Relaxed structures: Pnma Ni2Si(001) on Pm-3m K3OI(100)

6 cells of Ni2Si(001) on 4 of K3OI(100), with [010] along [011]; the film is strained by +0.9% and +0.5% in the plane and −0.3% along its normal. The learned potential PET-MAD placed the film on the substrate, for up to three pairs of terminations. DFT then relaxed up to 6 Å on each side of the interface, with the rest of the substrate held and the rest of the film rigid, and the same atoms of each slab alone.

The interface (16 I, 48 K, 96 Ni, 16 O and 48 Si atoms), relaxed in r2SCAN+rVV10:
224
Lattice="5.2581 5.2581 0 -10.5163 10.5163 0 0 0 48" pbc="T T F"
K -2.627 2.629 7.417
K -7.885 7.887 7.417
K -2.627 7.887 7.417
K -7.885 13.146 7.417
I -0.005 5.26 7.507
I 5.254 5.26 7.507
I -5.263 10.518 7.507
I -0.005 10.518 7.507
O -2.624 2.631 9.943
O -7.883 7.889 9.943
O -2.624 7.889 9.943
O -7.883 13.147 9.943
K 0.012 2.636 10.002
K -2.634 5.259 10.006
K 2.624 5.259 10.006
K -5.247 7.894 10.002
K 0.012 7.894 10.002
K -7.893 10.517 10.006
K -2.634 10.517 10.006
K -5.247 13.152 10.002
I 0 0 12.599
K -2.629 2.629 12.599
K 2.629 2.629 12.599
I -5.258 5.258 12.599
I 0 5.258 12.599
K -7.887 7.887 12.599
K -2.629 7.887 12.599
I -5.258 10.516 12.599
O -2.629 2.629 15.228
K 0 2.629 15.228
O 2.629 2.629 15.228
K -2.629 5.258 15.228
K 2.629 5.258 15.228
O -7.887 7.887 15.228
K -5.258 7.887 15.228
O -2.629 7.887 15.228
K 0 7.887 15.228
K -7.887 10.516 15.228
K -2.629 10.516 15.228
K -5.258 13.145 15.228
I 0 0 17.857
K -2.629 2.629 17.857
K 2.629 2.629 17.857
I -5.258 5.258 17.857
I 0 5.258 17.857
K -7.887 7.887 17.857
K -2.629 7.887 17.857
I -5.258 10.516 17.857
O -2.629 2.629 20.486
K 0 2.629 20.486
O 2.629 2.629 20.486
K -2.629 5.258 20.486
K 2.629 5.258 20.486
O -7.887 7.887 20.486
K -5.258 7.887 20.486
O -2.629 7.887 20.486
K 0 7.887 20.486
K -7.887 10.516 20.486
K -2.629 10.516 20.486
K -5.258 13.145 20.486
I 0.008 5.247 22.913
I -5.238 15.751 22.948
K 2.626 2.63 22.985
I -0.035 10.548 22.987
K -2.564 7.819 23.132
K 2.51 8.002 23.072
I -5.299 10.555 23.059
K -2.628 13.142 23.13
K -0.129 2.667 25.378
K 2.583 5.38 25.378
K -5.196 7.789 25.742
O 2.696 7.813 25.681
K -2.54 10.447 25.743
K -2.313 4.996 25.848
K 0.254 7.563 25.847
K -8.089 10.734 25.756
K -5.483 13.34 25.756
O -2.313 7.563 25.855
O -2.704 13.214 25.886
O 2.343 2.907 26.189
Si -2.364 7.613 27.506
Si -2.811 13.319 27.552
Si 1.781 3.469 27.659
Ni 2.811 7.697 27.725
Si 0.374 10.133 27.662
Si -5.394 10.643 27.708
Si 4.51 5.998 27.758
Ni 0.199 5.05 28.081
Ni -3.816 9.065 28.216
Ni -1.162 11.67 28.214
Ni -4.402 14.91 28.203
Ni -6.984 12.234 28.274
Ni -0.096 2.701 28.768
Ni 2.548 5.346 28.768
Ni -3.912 6.562 28.788
Ni -1.312 9.161 28.788
Ni -7.262 9.829 28.835
Ni -4.579 12.511 28.834
Si -1.754 4.314 29.052
Si 0.935 7.004 29.051
Si -5.506 8.13 29.246
Si -2.88 10.754 29.246
Si -8.864 11.474 29.249
Si -6.224 14.113 29.249
Ni -1.375 6.624 29.391
Ni 1.246 9.262 29.581
Ni 2.129 3.121 29.907
Ni 4.751 5.756 29.992
Ni -4.988 10.238 29.997
Ni -2.358 12.866 29.954
Ni 2.972 7.535 30.329
Ni 0.352 4.897 30.502
Ni -3.139 8.388 30.518
Ni -0.501 11.008 30.495
Ni -6.665 11.914 30.648
Ni -4.041 14.548 30.622
Si -3.549 6.17 31.033
Si -0.921 8.797 31.032
Si -0.109 2.722 31.091
Si 2.527 5.358 31.091
Si -7.076 9.692 31.164
Si -4.443 12.325 31.163
Ni -1.962 4.571 31.396
Ni 0.678 7.211 31.396
Ni -5.454 8.063 31.494
Ni -2.815 10.703 31.494
Ni -9.014 11.639 31.515
Ni -6.39 14.263 31.515
Ni 1.618 3.631 32.336
Ni 4.221 6.286 32.34
Ni -1.833 7.082 32.271
Ni 0.803 9.704 32.282
Ni -5.335 10.584 32.394
Ni -2.707 13.213 32.385
Si -0.25 5.5 32.693
Si 2.405 8.103 32.652
Si -3.732 8.981 32.706
Si -1.097 11.605 32.702
Si -7.303 12.553 32.747
Si -4.684 15.191 32.74
Ni -0.675 3.296 33.345
Ni 1.954 5.925 33.345
Ni -4.18 6.802 33.345
Ni -1.551 9.431 33.345
Ni -7.686 10.307 33.345
Ni -5.056 12.936 33.345
Ni 1.078 1.541 33.95
Ni 3.707 4.17 33.95
Ni -2.427 5.047 33.95
Ni 0.202 7.676 33.95
Ni -5.933 8.552 33.95
Ni -3.304 11.181 33.95
Si 1.521 3.722 34.605
Si 4.15 6.351 34.605
Si -1.985 7.228 34.605
Si 0.644 9.857 34.605
Si -5.49 10.733 34.605
Si -2.861 13.362 34.605
Ni -2.727 2.731 34.973
Ni -0.098 5.36 34.973
Ni -6.233 6.236 34.973
Ni -3.604 8.865 34.973
Ni -9.738 9.741 34.973
Ni -7.109 12.37 34.973
Ni -0.244 2.864 35.802
Ni 2.385 5.493 35.802
Ni -3.75 6.37 35.802
Ni -1.121 8.999 35.802
Ni -7.255 9.875 35.802
Ni -4.626 12.504 35.802
Si -1.861 4.49 36.156
Si 0.768 7.119 36.156
Si -5.366 7.996 36.156
Si -2.737 10.625 36.156
Si -8.872 11.501 36.156
Si -6.243 14.13 36.156
Ni 2.063 3.189 36.832
Ni 4.692 5.818 36.832
Ni -1.442 6.694 36.832
Ni 1.187 9.323 36.832
Ni -4.948 10.2 36.832
Ni -2.319 12.829 36.832
Ni 0.313 4.941 37.434
Ni 2.942 7.57 37.434
Ni -3.192 8.447 37.434
Ni -0.563 11.076 37.434
Ni -6.698 11.952 37.434
Ni -4.069 14.581 37.434
Si -0.108 2.735 38.07
Si 2.521 5.364 38.07
Si -3.614 6.241 38.07
Si -0.984 8.87 38.07
Si -7.119 9.746 38.07
Si -4.49 12.375 38.07
Ni -2.014 4.639 38.372
Ni 0.615 7.268 38.372
Ni -5.52 8.144 38.372
Ni -2.891 10.773 38.372
Ni -9.025 11.65 38.372
Ni -6.396 14.279 38.372
Ni 1.603 3.652 39.315
Ni 4.232 6.281 39.315
Ni -1.902 7.158 39.315
Ni 0.727 9.787 39.315
Ni -5.407 10.663 39.315
Ni -2.778 13.292 39.315
Si -0.306 5.561 39.847
Si 2.323 8.191 39.847
Si -3.811 9.067 39.847
Si -1.182 11.696 39.847
Si -7.316 12.572 39.847
Si -4.687 15.201 39.847
Ni -0.716 3.343 40.147
Ni 1.913 5.972 40.147
Ni -4.222 6.848 40.147
Ni -1.593 9.477 40.147
Ni -7.727 10.354 40.147
Ni -5.098 12.983 40.147
Ni 1.012 1.614 40.612
Ni 3.641 4.244 40.612
Ni -2.493 5.12 40.612
Ni 0.136 7.749 40.612
Ni -5.999 8.625 40.612
Ni -3.37 11.254 40.612

The strained slab of Pnma Ni2Si(001) alone (96 Ni and 48 Si atoms), relaxed in r2SCAN+rVV10:
144
Lattice="5.2581 5.2581 0 -10.5163 10.5163 0 0 0 25.92" pbc="T T F"
Si 1.598 3.646 6.502
Si 4.227 6.276 6.502
Si -1.908 7.152 6.502
Si 0.722 9.781 6.502
Si -5.412 10.658 6.502
Si -2.784 13.286 6.502
Ni -0.118 5.363 6.835
Ni 2.511 7.992 6.835
Ni -3.623 8.868 6.835
Ni -0.994 11.497 6.835
Ni -7.129 12.373 6.836
Ni -4.5 15.002 6.836
Ni -0.272 2.887 7.592
Ni 2.358 5.515 7.591
Ni -3.777 6.393 7.592
Ni -1.147 9.021 7.591
Ni -7.281 9.897 7.591
Ni -4.654 12.527 7.592
Si -1.9 4.515 7.907
Si 0.731 7.143 7.908
Si -5.405 8.02 7.907
Si -2.775 10.648 7.908
Si -8.909 11.524 7.908
Si -6.282 14.155 7.907
Ni 2.1 3.144 8.675
Ni 4.73 5.774 8.675
Ni -1.405 6.65 8.675
Ni 1.224 9.278 8.675
Ni -4.91 10.155 8.675
Ni -2.282 12.784 8.675
Ni 0.358 4.886 9.251
Ni 2.986 7.515 9.251
Ni -3.148 8.392 9.251
Ni -0.519 11.021 9.251
Ni -6.654 11.897 9.251
Ni -4.024 14.526 9.251
Si -0.076 2.69 9.872
Si 2.554 5.319 9.872
Si -3.581 6.195 9.872
Si -0.952 8.825 9.872
Si -7.086 9.701 9.872
Si -4.457 12.33 9.872
Ni -1.961 4.576 10.219
Ni 0.667 7.205 10.219
Ni -5.467 8.081 10.219
Ni -2.838 10.711 10.219
Ni -8.973 11.587 10.219
Ni -6.343 14.216 10.218
Ni 1.651 3.593 11.106
Ni 4.28 6.222 11.106
Ni -1.854 7.098 11.106
Ni 0.775 9.727 11.106
Ni -5.36 10.603 11.106
Ni -2.731 13.232 11.106
Si -0.247 5.49 11.449
Si 2.383 8.12 11.449
Si -3.752 8.996 11.449
Si -1.123 11.625 11.449
Si -7.257 12.501 11.449
Si -4.628 15.13 11.449
Ni -0.674 3.29 12.1
Ni 1.955 5.919 12.1
Ni -4.179 6.795 12.1
Ni -1.55 9.424 12.1
Ni -7.684 10.3 12.1
Ni -5.055 12.93 12.1
Ni 1.079 1.535 12.706
Ni 3.708 4.164 12.706
Ni -2.426 5.04 12.706
Ni 0.203 7.669 12.706
Ni -5.932 8.546 12.706
Ni -3.303 11.175 12.706
Si 1.522 3.716 13.361
Si 4.151 6.345 13.361
Si -1.984 7.221 13.361
Si 0.645 9.85 13.361
Si -5.489 10.727 13.361
Si -2.86 13.356 13.361
Ni -0.097 5.353 13.728
Ni 2.532 7.982 13.728
Ni -3.603 8.859 13.728
Ni -0.973 11.488 13.728
Ni -7.108 12.364 13.728
Ni -4.479 14.993 13.728
Ni -0.243 2.858 14.557
Ni 2.386 5.487 14.557
Ni -3.748 6.363 14.557
Ni -1.119 8.992 14.557
Ni -7.254 9.868 14.557
Ni -4.625 12.498 14.557
Si -1.86 4.484 14.911
Si 0.769 7.113 14.911
Si -5.365 7.989 14.911
Si -2.736 10.618 14.911
Si -8.871 11.495 14.911
Si -6.242 14.124 14.911
Ni 2.064 3.182 15.587
Ni 4.693 5.811 15.587
Ni -1.441 6.688 15.587
Ni 1.188 9.317 15.587
Ni -4.947 10.193 15.587
Ni -2.317 12.822 15.587
Ni 0.314 4.935 16.189
Ni 2.943 7.564 16.189
Ni -3.191 8.44 16.189
Ni -0.562 11.069 16.189
Ni -6.697 11.946 16.189
Ni -4.067 14.575 16.189
Si -0.107 2.729 16.825
Si 2.522 5.358 16.825
Si -3.612 6.234 16.825
Si -0.983 8.863 16.825
Si -7.118 9.74 16.825
Si -4.489 12.369 16.825
Ni -2.013 4.632 17.127
Ni 0.616 7.261 17.127
Ni -5.519 8.138 17.127
Ni -2.89 10.767 17.127
Ni -9.024 11.643 17.127
Ni -6.395 14.272 17.127
Ni 1.604 3.646 18.07
Ni 4.234 6.275 18.07
Ni -1.901 7.151 18.07
Ni 0.728 9.78 18.07
Ni -5.406 10.657 18.07
Ni -2.777 13.286 18.07
Si -0.305 5.555 18.602
Si 2.325 8.184 18.602
Si -3.81 9.06 18.602
Si -1.181 11.689 18.602
Si -7.315 12.566 18.602
Si -4.686 15.195 18.602
Ni -0.715 3.336 18.902
Ni 1.914 5.965 18.902
Ni -4.221 6.842 18.902
Ni -1.592 9.471 18.902
Ni -7.726 10.347 18.902
Ni -5.097 12.976 18.902
Ni 1.013 1.608 19.368
Ni 3.642 4.237 19.368
Ni -2.492 5.113 19.368
Ni 0.137 7.742 19.368
Ni -5.998 8.619 19.368
Ni -3.369 11.248 19.368

The interface (16 I, 48 K, 96 Ni, 16 O and 48 Si atoms), relaxed in r2SCAN+rVV10:
224
Lattice="5.2581 5.2581 0 -10.5163 10.5163 0 0 0 48" pbc="T T F"
K -2.627 2.629 7.372
K -7.885 7.887 7.372
K -2.627 7.887 7.372
K -7.885 13.146 7.372
I -0.005 5.26 7.462
I 5.254 5.26 7.462
I -5.263 10.518 7.462
I -0.005 10.518 7.462
O -2.624 2.631 9.898
O -7.883 7.889 9.898
O -2.624 7.889 9.898
O -7.883 13.147 9.898
K 0.012 2.636 9.956
K -2.634 5.259 9.961
K 2.624 5.259 9.961
K -5.247 7.894 9.956
K 0.012 7.894 9.956
K -7.893 10.517 9.961
K -2.634 10.517 9.961
K -5.247 13.152 9.956
I 0 0 12.554
K -2.629 2.629 12.554
K 2.629 2.629 12.554
I -5.258 5.258 12.554
I 0 5.258 12.554
K -7.887 7.887 12.554
K -2.629 7.887 12.554
I -5.258 10.516 12.554
O -2.629 2.629 15.183
K 0 2.629 15.183
O 2.629 2.629 15.183
K -2.629 5.258 15.183
K 2.629 5.258 15.183
O -7.887 7.887 15.183
K -5.258 7.887 15.183
O -2.629 7.887 15.183
K 0 7.887 15.183
K -7.887 10.516 15.183
K -2.629 10.516 15.183
K -5.258 13.145 15.183
I 0 0 17.812
K -2.629 2.629 17.812
K 2.629 2.629 17.812
I -5.258 5.258 17.812
I 0 5.258 17.812
K -7.887 7.887 17.812
K -2.629 7.887 17.812
I -5.258 10.516 17.812
O -2.629 2.629 20.441
K 0 2.629 20.441
O 2.629 2.629 20.441
K -2.629 5.258 20.441
K 2.629 5.258 20.441
O -7.887 7.887 20.441
K -5.258 7.887 20.441
O -2.629 7.887 20.441
K 0 7.887 20.441
K -7.887 10.516 20.441
K -2.629 10.516 20.441
K -5.258 13.145 20.441
I -5.218 5.221 23.008
I -0.069 5.318 23.035
I 5.222 5.29 22.97
K 2.662 7.85 23.045
K -2.645 7.9 22.955
I -5.214 10.468 22.953
K -7.867 13.123 23.027
K -2.683 13.194 23.07
O 2.577 2.673 25.535
K -5.348 7.903 25.625
K -2.653 10.598 25.625
O -2.622 13.13 25.646
K 0.05 2.636 25.686
K 2.613 5.2 25.685
K -7.863 10.514 25.678
K -5.263 13.111 25.678
K -2.668 5.242 25.771
K 0.005 7.92 25.772
O 2.737 7.772 26.075
O -2.683 7.932 26.419
Ni 2.53 2.72 27.409
Ni -2.605 13.113 27.582
Si 2.85 7.657 27.758
Si -3.234 8.483 27.935
Ni 4.649 5.856 27.966
Ni -1.564 6.811 27.963
Ni 1.031 9.475 28.048
Ni -4.959 10.207 27.968
Si 0.109 5.139 28.116
Si -0.54 11.047 28.115
Si -4.142 14.648 28.206
Si -6.539 11.787 28.262
Ni -1.943 4.421 28.841
Ni 0.827 7.191 28.841
Ni -5.377 7.966 28.797
Ni -2.718 10.625 28.798
Ni -8.862 11.512 28.855
Ni -6.263 14.11 28.856
Ni -0.149 2.79 29.058
Ni 2.457 5.395 29.057
Ni -3.623 6.301 29.308
Ni -1.054 8.871 29.308
Ni -7.178 9.744 29.315
Ni -4.496 12.426 29.315
Si 2.047 3.2 29.728
Si -2.258 12.764 29.855
Si 4.622 5.883 30.115
Si -1.367 6.614 30.082
Si 1.187 9.319 30.182
Si -5.002 10.249 30.152
Ni 2.872 7.634 30.327
Ni -3.343 8.591 30.328
Ni 0.276 4.971 30.374
Ni -0.661 11.167 30.397
Ni -4.262 14.768 30.437
Ni -6.845 12.092 30.462
Ni 1.169 1.529 31.198
Ni 3.718 4.078 31.198
Ni -5.852 8.435 31.216
Ni -3.188 11.1 31.216
Ni -2.269 4.902 31.259
Ni 0.345 7.516 31.259
Si -0.663 3.262 31.532
Si 1.986 5.91 31.532
Si -4.208 6.848 31.572
Si -1.6 9.456 31.572
Si -7.749 10.355 31.588
Si -5.107 12.997 31.588
Ni 1.483 3.765 32.245
Ni -2.028 7.278 32.218
Ni -2.903 13.41 32.184
Ni 4.108 6.399 32.281
Ni 0.59 9.918 32.281
Ni -5.544 10.794 32.294
Ni -0.271 5.517 32.833
Ni 2.356 8.149 32.822
Ni -3.784 9.031 32.824
Ni -1.159 11.663 32.846
Ni -7.295 12.541 32.874
Ni -4.663 15.168 32.869
Si 1.043 1.569 33.496
Si 3.672 4.198 33.496
Si -2.462 5.075 33.496
Si 0.167 7.704 33.496
Si -5.968 8.58 33.496
Si -3.339 11.209 33.496
Ni -0.576 3.206 33.864
Ni 2.053 5.836 33.864
Ni -4.081 6.712 33.864
Ni -1.452 9.341 33.864
Ni -7.587 10.217 33.864
Ni -4.958 12.846 33.864
Ni -0.723 0.723 34.705
Ni 1.906 3.352 34.705
Ni -4.229 4.228 34.705
Ni -1.599 6.857 34.705
Ni -7.734 7.733 34.705
Ni -5.105 10.363 34.705
Si -2.343 2.36 35.07
Si 0.286 4.989 35.07
Si -5.848 5.865 35.07
Si -3.219 8.494 35.07
Si -9.353 9.37 35.07
Si -6.724 11.999 35.07
Ni -1.899 4.539 35.724
Ni 0.73 7.168 35.724
Ni -5.404 8.044 35.724
Ni -2.775 10.673 35.724
Ni -8.91 11.55 35.724
Ni -6.281 14.179 35.724
Ni -0.145 2.785 36.292
Ni 2.485 5.414 36.292
Ni -3.65 6.29 36.292
Ni -1.021 8.919 36.292
Ni -7.155 9.796 36.292
Ni -4.526 12.425 36.292
Si -0.607 0.621 37.007
Si 2.022 3.25 37.007
Si -4.112 4.126 37.007
Si -1.483 6.755 37.007
Si -7.618 7.631 37.007
Si -4.989 10.26 37.007
Ni -2.465 2.48 37.326
Ni 0.164 5.109 37.326
Ni -5.971 5.986 37.326
Ni -3.342 8.615 37.326
Ni -9.476 9.491 37.326
Ni -6.847 12.12 37.326
Ni 1.16 1.482 38.157
Ni 3.789 4.111 38.157
Ni -2.346 4.987 38.157
Ni 0.283 7.616 38.157
Ni -5.851 8.493 38.157
Ni -3.222 11.122 38.157
Si -0.68 3.326 38.492
Si 1.949 5.955 38.492
Si -4.186 6.832 38.492
Si -1.557 9.461 38.492
Si -7.691 10.337 38.492
Si -5.062 12.966 38.492
Ni -1.127 1.141 39.352
Ni 1.502 3.77 39.352
Ni -4.633 4.647 39.352
Ni -2.004 7.276 39.352
Ni -8.138 8.152 39.352
Ni -5.509 10.781 39.352
Ni -2.912 2.925 39.725
Ni -0.282 5.554 39.725
Ni -6.417 6.43 39.725
Ni -3.788 9.059 39.725
Ni -9.922 9.936 39.725
Ni -7.293 12.565 39.725
Si 1.049 1.596 40.445
Si 3.678 4.225 40.445
Si -2.456 5.101 40.445
Si 0.173 7.73 40.445
Si -5.962 8.607 40.445
Si -3.333 11.235 40.445
Ni -0.622 3.265 40.651
Ni 2.007 5.894 40.651
Ni -4.127 6.771 40.651
Ni -1.498 9.4 40.651
Ni -7.633 10.276 40.651
Ni -5.004 12.905 40.651

The strained slab of Pnma Ni2Si(001) alone (96 Ni and 48 Si atoms), relaxed in r2SCAN+rVV10:
144
Lattice="5.2581 5.2581 0 -10.5163 10.5163 0 0 0 25.92" pbc="T T F"
Ni 1.889 3.356 6.571
Ni 4.517 5.986 6.571
Ni -1.617 6.862 6.571
Ni 1.012 9.491 6.571
Ni -5.123 10.367 6.571
Ni -2.493 12.996 6.571
Si 0.239 5.006 6.803
Si 2.867 7.635 6.803
Si -3.267 8.511 6.803
Si -0.638 11.141 6.803
Si -6.773 12.017 6.803
Si -4.143 14.646 6.803
Ni -1.94 4.556 7.476
Ni 0.689 7.185 7.476
Ni -5.446 8.062 7.476
Ni -2.817 10.69 7.476
Ni -8.951 11.566 7.476
Ni -6.322 14.196 7.476
Ni -0.219 2.835 7.887
Ni 2.409 5.464 7.887
Ni -3.725 6.34 7.887
Ni -1.096 8.969 7.887
Ni -7.23 9.846 7.887
Ni -4.601 12.475 7.886
Si 1.999 3.246 8.73
Si 4.628 5.874 8.73
Si -1.507 6.751 8.73
Si 1.122 9.38 8.73
Si -5.012 10.257 8.73
Si -2.384 12.886 8.73
Ni 0.145 5.1 9.088
Ni 2.774 7.728 9.088
Ni -3.36 8.605 9.088
Ni -0.732 11.234 9.088
Ni -6.866 12.11 9.088
Ni -4.237 14.739 9.088
Ni 1.15 1.466 9.895
Ni 3.779 4.094 9.895
Ni -2.356 4.971 9.895
Ni 0.273 7.6 9.895
Ni -5.862 8.476 9.895
Ni -3.232 11.105 9.895
Si -0.727 3.343 10.248
Si 1.901 5.973 10.248
Si -4.233 6.849 10.248
Si -1.604 9.478 10.248
Si -7.738 10.354 10.248
Si -5.109 12.983 10.248
Ni 1.448 3.799 10.921
Ni 4.077 6.428 10.921
Ni -2.058 7.304 10.921
Ni 0.571 9.933 10.921
Ni -5.563 10.809 10.921
Ni -2.934 13.438 10.921
Ni -0.309 5.552 11.532
Ni 2.32 8.181 11.532
Ni -3.814 9.057 11.532
Ni -1.185 11.686 11.532
Ni -7.32 12.563 11.532
Ni -4.691 15.192 11.532
Si 1.017 1.592 12.175
Si 3.646 4.221 12.175
Si -2.488 5.098 12.175
Si 0.141 7.726 12.175
Si -5.994 8.603 12.175
Si -3.365 11.232 12.175
Ni -0.602 3.229 12.543
Ni 2.027 5.858 12.543
Ni -4.107 6.735 12.543
Ni -1.478 9.364 12.543
Ni -7.613 10.24 12.543
Ni -4.983 12.869 12.543
Ni 1.88 3.374 13.384
Ni 4.509 6.003 13.384
Ni -1.625 6.88 13.384
Ni 1.004 9.509 13.384
Ni -5.131 10.385 13.384
Ni -2.502 13.014 13.384
Si -2.368 2.382 13.749
Si 0.261 5.011 13.749
Si -5.874 5.888 13.749
Si -3.245 8.517 13.749
Si -9.379 9.393 13.749
Si -6.75 12.022 13.749
Ni -1.925 4.562 14.403
Ni 0.704 7.191 14.403
Ni -5.43 8.067 14.403
Ni -2.801 10.696 14.403
Ni -8.936 11.572 14.403
Ni -6.307 14.202 14.403
Ni -0.17 2.808 14.971
Ni 2.459 5.437 14.971
Ni -3.676 6.313 14.971
Ni -1.047 8.942 14.971
Ni -7.181 9.818 14.971
Ni -4.552 12.447 14.971
Si -0.633 0.643 15.686
Si 1.996 3.272 15.686
Si -4.138 4.149 15.686
Si -1.509 6.778 15.686
Si -7.644 7.654 15.686
Si -5.014 10.283 15.686
Ni -2.491 2.503 16.005
Ni 0.138 5.132 16.005
Ni -5.997 6.009 16.005
Ni -3.367 8.638 16.005
Ni -9.502 9.514 16.005
Ni -6.873 12.143 16.005
Ni 1.134 1.505 16.837
Ni 3.763 4.134 16.837
Ni -2.371 5.01 16.837
Ni 0.258 7.639 16.837
Ni -5.877 8.516 16.837
Ni -3.248 11.145 16.837
Si -0.706 3.349 17.171
Si 1.923 5.978 17.171
Si -4.212 6.854 17.171
Si -1.583 9.483 17.171
Si -7.717 10.36 17.171
Si -5.088 12.989 17.171
Ni -1.153 1.164 18.031
Ni 1.476 3.793 18.031
Ni -4.659 4.67 18.031
Ni -2.03 7.298 18.031
Ni -8.164 8.175 18.031
Ni -5.535 10.804 18.031
Ni -2.937 2.947 18.404
Ni -0.308 5.576 18.404
Ni -6.443 6.453 18.404
Ni -3.814 9.082 18.404
Ni -9.948 9.958 18.404
Ni -7.319 12.587 18.404
Si 1.023 1.618 19.124
Si 3.653 4.247 19.124
Si -2.482 5.124 19.124
Si 0.147 7.753 19.124
Si -5.987 8.629 19.124
Si -3.358 11.258 19.124
Ni -0.648 3.288 19.33
Ni 1.982 5.917 19.33
Ni -4.153 6.794 19.33
Ni -1.524 9.423 19.33
Ni -7.658 10.299 19.33
Ni -5.029 12.928 19.33
